Relaxed structures: P42/mnm MgF2(110) on P63/mmc GaS(0001)

4 cells of MgF2(110) on 7 of GaS(0001), with [001] along [1-100]; the film is strained by +2.4% and −3.5% in the plane and −0.4% along its normal. The learned potential PET-MAD placed the film on the substrate, for up to three pairs of terminations. DFT then relaxed up to 6 Å on each side of the interface, with the rest of the substrate held and the rest of the film rigid, and the same atoms of each slab alone.

The interface (96 F, 42 Ga, 48 Mg and 42 S atoms), relaxed in r2SCAN+rVV10:
228
Lattice="0 6.198 0 -12.5244 -3.099 0 0 0 56" pbc="T T F"
S -8.946 -1.03 7.339
S -5.367 -1.03 7.339
S -10.735 2.069 7.339
S -7.157 2.069 7.339
S -3.578 2.069 7.339
S 0 2.069 7.339
S -1.789 5.168 7.339
Ga -10.735 -2.063 8.42
Ga -8.946 1.036 8.42
Ga -5.368 1.036 8.42
Ga -1.789 1.036 8.42
Ga -7.157 4.135 8.42
Ga -3.579 4.135 8.42
Ga 0 4.135 8.42
Ga -10.733 -2.067 10.865
Ga -12.522 1.032 10.865
Ga -8.944 1.032 10.865
Ga -5.366 1.032 10.865
Ga -1.787 1.032 10.865
Ga -7.155 4.131 10.865
Ga -3.576 4.131 10.865
S -8.946 -1.033 11.942
S -5.368 -1.033 11.942
S -10.735 2.066 11.942
S -7.157 2.066 11.942
S -3.578 2.066 11.942
S 0 2.066 11.942
S -1.789 5.165 11.942
S -10.735 -2.066 15.093
S -8.946 1.033 15.093
S -5.368 1.033 15.093
S -1.789 1.033 15.093
S -7.157 4.132 15.093
S -3.578 4.132 15.093
S 0 4.132 15.093
Ga -8.946 -1.033 16.166
Ga -5.368 -1.033 16.166
Ga -10.735 2.066 16.166
Ga -7.157 2.066 16.166
Ga -3.578 2.066 16.166
Ga 0 2.066 16.166
Ga -1.789 5.165 16.166
Ga -8.946 -1.033 18.603
Ga -5.368 -1.033 18.603
Ga -10.735 2.066 18.603
Ga -7.157 2.066 18.603
Ga -3.578 2.066 18.603
Ga 0 2.066 18.603
Ga -1.789 5.165 18.603
S -10.735 -2.066 19.677
S -8.946 1.033 19.677
S -5.368 1.033 19.677
S -1.789 1.033 19.677
S -7.157 4.132 19.677
S -3.578 4.132 19.677
S 0 4.132 19.677
S -8.946 -1.033 22.828
S -5.368 -1.033 22.828
S -10.735 2.066 22.828
S -7.157 2.066 22.828
S -3.578 2.066 22.828
S 0 2.066 22.828
S -1.789 5.165 22.828
Ga -10.737 -2.062 23.908
Ga -8.943 1.036 23.907
Ga -5.373 1.031 23.898
Ga -1.783 1.03 23.897
Ga -7.154 4.128 23.892
Ga -3.578 4.14 23.911
Ga -0.004 4.128 23.892
Ga -8.949 1.031 26.349
Ga -5.371 1.024 26.332
Ga -1.782 1.024 26.331
Ga -7.149 4.133 26.322
Ga -0.006 4.132 26.322
Ga -10.729 -2.067 26.35
Ga -3.578 4.136 26.356
S -8.924 -1.036 27.391
S -5.379 -1.034 27.424
S -10.754 2.062 27.387
S -7.151 2.07 27.429
S -3.575 2.059 27.358
S -0.004 2.07 27.429
S -1.776 5.164 27.426
F -9.881 0.507 29.868
F -3.62 0.487 29.867
F -9.881 3.608 29.868
F -3.62 3.629 29.869
F -11.835 -1.042 31.049
Mg -9.892 -1.041 30.994
F -7.947 -1.042 31.039
F -11.844 2.057 31.002
Mg -9.897 2.058 30.992
F -5.579 2.057 30.998
Mg -3.632 2.057 30.971
F -1.687 2.057 31.024
Mg -3.632 5.157 31.013
F -5.576 -1.042 31.057
F -7.955 2.057 31.074
F -1.691 5.157 31.089
Mg -6.763 0.509 31.227
Mg -0.5 0.509 31.226
Mg -6.762 3.605 31.227
Mg -0.501 3.606 31.226
F -9.905 0.509 32.398
F -3.642 0.521 32.397
F -9.905 3.606 32.398
F -3.642 3.594 32.398
F -6.755 0.51 33.141
F -0.492 0.51 33.14
F -6.755 3.605 33.141
F -0.493 3.605 33.14
F -11.122 -1.041 34.399
F -8.661 -1.041 34.385
Mg -6.76 -1.042 34.433
F -4.86 -1.041 34.393
Mg -9.894 0.508 34.362
Mg -3.631 0.51 34.362
F -11.124 2.057 34.395
F -8.662 2.058 34.389
Mg -6.762 2.057 34.436
F -4.862 2.057 34.401
F -2.398 2.057 34.391
Mg -0.498 2.057 34.435
Mg -9.894 3.607 34.362
Mg -3.631 3.605 34.362
F -2.401 5.156 34.383
Mg -0.5 5.156 34.433
F -6.763 0.508 35.677
F -0.501 0.508 35.677
F -6.763 3.607 35.677
F -0.501 3.607 35.677
F -9.893 0.508 36.365
F -3.63 0.508 36.365
F -9.893 3.607 36.365
F -3.63 3.607 36.365
F -11.797 -1.044 37.636
Mg -9.893 -1.041 37.637
F -7.989 -1.038 37.638
F -5.535 -1.044 37.636
Mg -6.762 0.509 37.637
Mg -0.499 0.509 37.637
F -11.797 2.055 37.636
Mg -9.893 2.058 37.637
F -7.989 2.061 37.638
F -5.535 2.055 37.636
Mg -3.631 2.058 37.637
F -1.727 2.061 37.638
Mg -6.762 3.608 37.637
Mg -0.499 3.608 37.637
Mg -3.631 5.157 37.637
F -1.727 5.16 37.638
F -9.894 0.508 38.908
F -3.632 0.508 38.908
F -9.894 3.607 38.908
F -3.632 3.607 38.908
F -6.761 0.508 39.596
F -0.499 0.508 39.596
F -6.761 3.607 39.596
F -0.499 3.607 39.596
F -11.12 -1.038 40.868
F -8.666 -1.044 40.867
Mg -6.762 -1.041 40.867
F -4.858 -1.038 40.868
Mg -9.893 0.509 40.867
Mg -3.631 0.509 40.867
F -11.12 2.061 40.868
F -8.666 2.055 40.867
Mg -6.762 2.058 40.867
F -4.858 2.061 40.868
F -2.404 2.055 40.867
Mg -0.499 2.058 40.867
Mg -9.893 3.608 40.867
Mg -3.631 3.608 40.867
F -2.404 5.154 40.867
Mg -0.499 5.157 40.867
F -6.763 0.508 42.139
F -0.501 0.508 42.139
F -6.763 3.607 42.139
F -0.501 3.607 42.139
F -9.893 0.508 42.827
F -3.63 0.508 42.827
F -9.893 3.607 42.827
F -3.63 3.607 42.827
F -11.793 -1.042 44.111
Mg -9.893 -1.041 44.059
F -7.994 -1.042 44.109
F -5.531 -1.042 44.111
F -11.793 2.057 44.111
Mg -9.893 2.058 44.059
F -7.994 2.057 44.109
F -5.531 2.057 44.111
Mg -3.631 2.058 44.059
F -1.732 2.057 44.109
Mg -3.631 5.157 44.059
F -1.732 5.156 44.109
Mg -6.763 0.508 44.153
Mg -0.5 0.508 44.153
Mg -6.763 3.607 44.153
Mg -0.5 3.607 44.153
F -9.889 0.508 45.348
F -3.627 0.508 45.348
F -9.889 3.607 45.348
F -3.627 3.607 45.348
F -6.766 0.509 46.121
F -0.503 0.509 46.121
F -6.766 3.608 46.121
F -0.503 3.608 46.121
Mg -9.893 0.51 47.248
Mg -3.631 0.51 47.248
Mg -9.893 3.609 47.248
Mg -3.631 3.609 47.248
F -11.077 -1.04 47.457
F -8.709 -1.04 47.477
Mg -6.761 -1.038 47.538
F -4.815 -1.04 47.457
F -11.077 2.059 47.457
F -8.709 2.059 47.477
Mg -6.761 2.061 47.538
F -4.815 2.059 47.457
F -2.446 2.059 47.477
Mg -0.499 2.061 47.538
F -2.446 5.158 47.477
Mg -0.499 5.16 47.538
F -6.752 0.511 48.668
F -0.489 0.511 48.668
F -6.752 3.61 48.668
F -0.489 3.61 48.668

The strained slab of P42/mnm MgF2(110) alone (96 F and 48 Mg atoms), relaxed in r2SCAN+rVV10:
144
Lattice="0 6.198 0 -12.5244 -3.099 0 0 0 32" pbc="T T F"
F -9.776 0.509 6.587
F -3.514 0.509 6.587
F -9.777 3.608 6.587
F -3.514 3.608 6.588
F -11.853 -1.041 7.655
Mg -9.893 -1.041 7.697
F -5.591 -1.041 7.655
F -11.853 2.058 7.655
Mg -9.893 2.058 7.697
F -5.591 2.058 7.655
Mg -3.631 2.059 7.697
Mg -3.631 5.158 7.697
F -7.956 -1.041 7.923
F -7.956 2.058 7.923
F -1.694 2.058 7.923
F -1.694 5.157 7.923
Mg -6.762 0.509 7.989
Mg -0.499 0.509 7.989
Mg -6.761 3.608 7.989
Mg -0.499 3.608 7.989
F -9.989 0.509 9.123
F -3.727 0.509 9.123
F -9.989 3.608 9.123
F -3.726 3.608 9.123
F -6.699 0.508 9.895
F -0.437 0.508 9.895
F -6.699 3.607 9.895
F -0.437 3.607 9.895
F -8.654 -1.041 11.094
Mg -9.896 0.509 11.09
Mg -3.633 0.509 11.09
F -8.653 2.058 11.094
F -2.391 2.058 11.094
Mg -9.896 3.608 11.09
Mg -3.633 3.608 11.09
F -2.391 5.157 11.094
F -11.114 -1.041 11.174
Mg -6.751 -1.041 11.182
F -4.851 -1.041 11.174
F -11.114 2.058 11.174
Mg -6.751 2.058 11.182
F -4.851 2.058 11.174
Mg -0.489 2.058 11.182
Mg -0.489 5.157 11.182
F -6.765 0.508 12.42
F -0.502 0.508 12.42
F -6.765 3.607 12.42
F -0.502 3.607 12.42
F -9.894 0.509 13.108
F -3.632 0.509 13.108
F -9.894 3.607 13.108
F -3.632 3.607 13.108
F -11.799 -1.044 14.379
Mg -9.894 -1.041 14.379
F -7.99 -1.037 14.38
F -5.536 -1.044 14.379
Mg -6.763 0.509 14.379
Mg -0.501 0.509 14.379
F -11.799 2.055 14.379
Mg -9.894 2.058 14.379
F -7.99 2.062 14.38
F -5.536 2.055 14.379
Mg -3.632 2.058 14.379
F -1.728 2.062 14.38
Mg -6.763 3.608 14.379
Mg -0.501 3.608 14.379
Mg -3.632 5.157 14.379
F -1.728 5.161 14.38
F -9.896 0.508 15.65
F -3.633 0.508 15.65
F -9.896 3.607 15.65
F -3.633 3.607 15.65
F -6.763 0.509 16.338
F -0.501 0.509 16.338
F -6.763 3.607 16.338
F -0.501 3.607 16.338
F -11.122 -1.037 17.611
F -8.668 -1.044 17.609
Mg -6.763 -1.041 17.61
F -4.859 -1.037 17.611
Mg -9.894 0.509 17.61
Mg -3.632 0.509 17.61
F -11.122 2.062 17.611
F -8.668 2.055 17.609
Mg -6.763 2.058 17.61
F -4.859 2.062 17.611
F -2.405 2.055 17.609
Mg -0.501 2.058 17.61
Mg -9.894 3.608 17.61
Mg -3.632 3.608 17.61
F -2.405 5.154 17.609
Mg -0.501 5.157 17.61
F -6.765 0.508 18.881
F -0.502 0.508 18.881
F -6.765 3.607 18.881
F -0.502 3.607 18.881
F -9.894 0.509 19.569
F -3.632 0.509 19.569
F -9.894 3.607 19.569
F -3.632 3.607 19.569
Mg -9.895 -1.041 20.802
Mg -9.895 2.058 20.802
Mg -3.632 2.058 20.802
Mg -3.632 5.157 20.802
F -11.794 -1.041 20.854
F -7.996 -1.042 20.852
F -5.532 -1.041 20.854
Mg -6.764 0.508 20.895
Mg -0.502 0.508 20.895
F -11.794 2.058 20.854
F -7.996 2.057 20.852
F -5.532 2.058 20.854
F -1.734 2.058 20.852
Mg -6.764 3.607 20.895
Mg -0.502 3.607 20.895
F -1.734 5.156 20.852
F -9.89 0.508 22.091
F -3.628 0.508 22.091
F -9.89 3.607 22.091
F -3.628 3.607 22.091
F -6.767 0.509 22.864
F -0.505 0.509 22.864
F -6.767 3.608 22.864
F -0.505 3.608 22.864
Mg -9.895 0.51 23.991
Mg -3.633 0.51 23.991
Mg -9.895 3.609 23.991
Mg -3.633 3.609 23.991
F -11.078 -1.04 24.2
F -8.71 -1.04 24.219
F -4.816 -1.04 24.2
F -11.078 2.059 24.2
F -8.71 2.059 24.219
F -4.816 2.059 24.2
F -2.448 2.059 24.219
F -2.448 5.158 24.219
Mg -6.762 -1.037 24.28
Mg -6.762 2.062 24.28
Mg -0.5 2.062 24.28
Mg -0.5 5.161 24.28
F -6.753 0.512 25.41
F -0.491 0.512 25.41
F -6.753 3.61 25.41
F -0.491 3.61 25.41
